Relaxed structures from a DFT study of the reaction H* + H* → H2(g) (recombinative desorption) at two neighbouring top atoms (B-H and Ga-H) on H-covered GaN(0001)

They can include metastable forms and reference structures, such as a clean host or a free molecule. Learned potentials proposed many of the starting structures, and made any amorphous part.

A slab (B4F9Ga47H18N48), relaxed in r2SCAN+rVV10 with the first 45 atoms held:
126
Lattice="11.0051 0 0 -5.5026 9.5307 0 0 0 25" pbc="T T F"
F 3.091 1.156 6
F 8.459 2.099 6
F -0.544 3.099 6
F -2.412 4.332 6
F 2.956 5.276 6
F 4.958 6.276 6
F 3.091 7.509 6
F -2.546 8.453 6
F -0.544 9.453 6
B 3.668 0 6.457
B -1.834 3.177 6.457
B 3.668 6.354 6.457
H 9.171 0 6.987
H 0.917 1.588 6.987
H 6.42 1.588 6.987
H 3.668 3.177 6.987
H 0.917 4.765 6.987
H 6.42 4.765 6.987
H -1.834 6.354 6.987
H -4.585 7.942 6.987
H 0.917 7.942 6.987
N 3.668 0 7.997
N 9.171 0 7.997
N 0.917 1.588 7.997
N 6.42 1.588 7.997
N -1.834 3.177 7.997
N 3.668 3.177 7.997
N 0.917 4.765 7.997
N 6.42 4.765 7.997
N -1.834 6.354 7.997
N 3.668 6.354 7.997
N -4.585 7.942 7.997
N 0.917 7.942 7.997
Ga 1.834 0 8.635
Ga 7.337 0 8.635
Ga -0.917 1.588 8.635
Ga 4.586 1.588 8.635
Ga 1.834 3.177 8.635
Ga 7.337 3.177 8.635
Ga -0.917 4.765 8.635
Ga 4.585 4.765 8.635
Ga -3.668 6.354 8.635
Ga 1.834 6.354 8.635
Ga -0.917 7.942 8.635
Ga 4.585 7.942 8.635
N 1.829 -0.001 10.582
N 7.339 0 10.57
N 4.592 1.586 10.571
N 10.089 1.584 10.584
N 1.828 3.177 10.557
N 7.333 3.177 10.581
N -0.916 4.77 10.583
N 4.592 4.768 10.571
N -3.666 6.354 10.57
N 1.829 6.354 10.582
N -0.915 7.938 10.582
N 4.587 7.947 10.582
Ga 3.668 0 11.224
Ga 9.17 -0.001 11.237
Ga 0.918 1.59 11.227
Ga 6.421 1.588 11.228
Ga -1.834 3.177 11.229
Ga 3.668 3.177 11.184
Ga 0.917 4.763 11.227
Ga 6.421 4.766 11.228
Ga -1.835 6.355 11.237
Ga 3.668 6.353 11.224
Ga 0.916 7.945 11.231
Ga 6.419 7.94 11.231
N 3.662 3.177 13.09
N 3.667 0.009 13.189
N 0.926 1.6 13.165
N 6.417 1.587 13.166
N -1.833 3.177 13.196
N 0.926 4.754 13.165
N 6.418 4.767 13.166
N 3.667 6.345 13.189
N -1.839 6.356 13.18
N 6.419 7.933 13.169
N 0.917 7.951 13.169
N 3.664 9.529 13.181
Ga -0.894 1.567 13.816
Ga 4.582 1.642 13.783
Ga 1.873 3.177 13.835
Ga 7.312 3.177 13.812
Ga 4.582 4.712 13.782
Ga -0.894 4.787 13.816
Ga 1.804 6.355 13.805
Ga -0.909 7.934 13.82
Ga 4.594 7.951 13.82
Ga -3.698 9.529 13.805
Ga 7.33 0.007 13.864
Ga 7.33 6.347 13.864
N 4.47 1.811 15.741
N 2.086 3.177 15.743
N 4.47 4.544 15.74
N 7.304 0.04 15.777
N -0.854 1.58 15.778
N 7.323 3.177 15.776
N -0.854 4.774 15.778
N 7.304 6.314 15.777
N 1.805 6.359 15.761
N 4.577 7.901 15.781
N -0.925 7.984 15.782
N -3.698 9.525 15.761
Ga 3.662 0.099 16.036
Ga 3.662 6.255 16.036
Ga -1.818 3.177 16.056
B 3.629 3.177 16.239
Ga 1.026 1.647 16.509
Ga 6.35 1.622 16.51
Ga 1.026 4.707 16.509
Ga 6.35 4.732 16.51
Ga -1.86 6.355 16.517
Ga 6.428 7.91 16.527
Ga 0.925 7.975 16.527
Ga 3.643 9.53 16.517
H 3.658 3.177 17.451
H 9.182 0.007 18.064
H 6.277 1.597 18.055
H 1.005 1.665 18.055
H 1.004 4.689 18.055
H 6.277 4.758 18.055
H -1.824 6.347 18.064
H 0.922 7.922 18.073
H -4.58 7.962 18.073

A slab (B4F9Ga47H16N48), relaxed in r2SCAN+rVV10 with the first 45 atoms held:
124
Lattice="11.0051 0 0 -5.5026 9.5307 0 0 0 25" pbc="T T F"
F 3.091 1.156 6
F 8.459 2.099 6
F -0.544 3.099 6
F -2.412 4.332 6
F 2.956 5.276 6
F 4.958 6.276 6
F 3.091 7.509 6
F -2.546 8.453 6
F -0.544 9.453 6
B 3.668 0 6.457
B -1.834 3.177 6.457
B 3.668 6.354 6.457
H 9.171 0 6.987
H 0.917 1.588 6.987
H 6.42 1.588 6.987
H 3.668 3.177 6.987
H 0.917 4.765 6.987
H 6.42 4.765 6.987
H -1.834 6.354 6.987
H -4.585 7.942 6.987
H 0.917 7.942 6.987
N 3.668 0 7.997
N 9.171 0 7.997
N 0.917 1.588 7.997
N 6.42 1.588 7.997
N -1.834 3.177 7.997
N 3.668 3.177 7.997
N 0.917 4.765 7.997
N 6.42 4.765 7.997
N -1.834 6.354 7.997
N 3.668 6.354 7.997
N -4.585 7.942 7.997
N 0.917 7.942 7.997
Ga 1.834 0 8.635
Ga 7.337 0 8.635
Ga -0.917 1.588 8.635
Ga 4.586 1.588 8.635
Ga 1.834 3.177 8.635
Ga 7.337 3.177 8.635
Ga -0.917 4.765 8.635
Ga 4.585 4.765 8.635
Ga -3.668 6.354 8.635
Ga 1.834 6.354 8.635
Ga -0.917 7.942 8.635
Ga 4.585 7.942 8.635
N 1.826 0 10.582
N 7.338 -0.001 10.569
N 4.594 1.585 10.571
N 10.089 1.583 10.582
N 1.826 3.176 10.557
N 7.337 3.176 10.581
N -0.916 4.771 10.584
N 4.595 4.77 10.572
N -3.662 6.354 10.57
N 1.827 6.354 10.584
N -0.918 7.939 10.583
N 4.586 7.946 10.58
Ga 3.663 -0.001 11.224
Ga 9.171 0 11.238
Ga 0.914 1.589 11.235
Ga 6.426 1.589 11.225
Ga -1.828 3.176 11.234
Ga 3.666 3.177 11.172
Ga 0.915 4.762 11.229
Ga 6.429 4.766 11.223
Ga -1.831 6.356 11.244
Ga 3.666 6.356 11.218
Ga 0.913 7.947 11.233
Ga 6.419 7.939 11.23
N 3.665 3.179 13.079
N 3.659 0.016 13.192
N 0.918 1.6 13.171
N 6.424 1.591 13.169
N -1.827 3.176 13.195
N 0.924 4.749 13.168
N 6.428 4.767 13.166
N 3.663 6.342 13.19
N -1.832 6.361 13.189
N 6.416 7.929 13.162
N 0.909 7.954 13.17
N 3.661 9.521 13.175
Ga 4.588 1.632 13.738
Ga 4.595 4.725 13.733
Ga 1.857 3.166 13.832
Ga 7.33 3.178 13.82
Ga -0.895 4.783 13.828
Ga 1.792 6.356 13.806
Ga -0.914 7.948 13.839
Ga 4.596 7.952 13.819
Ga -3.718 9.529 13.835
Ga 7.333 0.002 13.866
Ga -0.899 1.556 13.853
Ga -3.668 6.355 13.866
N 4.444 1.887 15.739
N 2.208 3.269 15.725
N 7.274 0.044 15.775
N 10.097 1.539 15.788
B 3.66 3.228 15.84
N 7.341 3.185 15.782
N 4.491 4.526 15.755
N -0.832 4.767 15.789
N 7.317 6.3 15.776
N 1.795 6.381 15.755
N 4.575 7.88 15.773
N -0.937 8.028 15.797
N -3.725 9.494 15.762
Ga 3.645 6.257 16.017
Ga 3.604 0.143 16.06
Ga -1.786 3.156 16.084
Ga 6.372 1.64 16.499
Ga 1.056 4.705 16.51
Ga 6.399 4.731 16.518
Ga -1.845 6.367 16.519
Ga 6.429 7.9 16.526
Ga 0.909 7.988 16.537
Ga 3.627 9.52 16.518
Ga 0.997 1.561 16.944
H 6.215 1.601 18.038
H 1.069 4.736 18.054
H 6.263 4.757 18.058
H -1.815 6.348 18.066
H 0.917 7.92 18.081
H 6.39 7.887 18.073
H 3.614 9.442 18.064
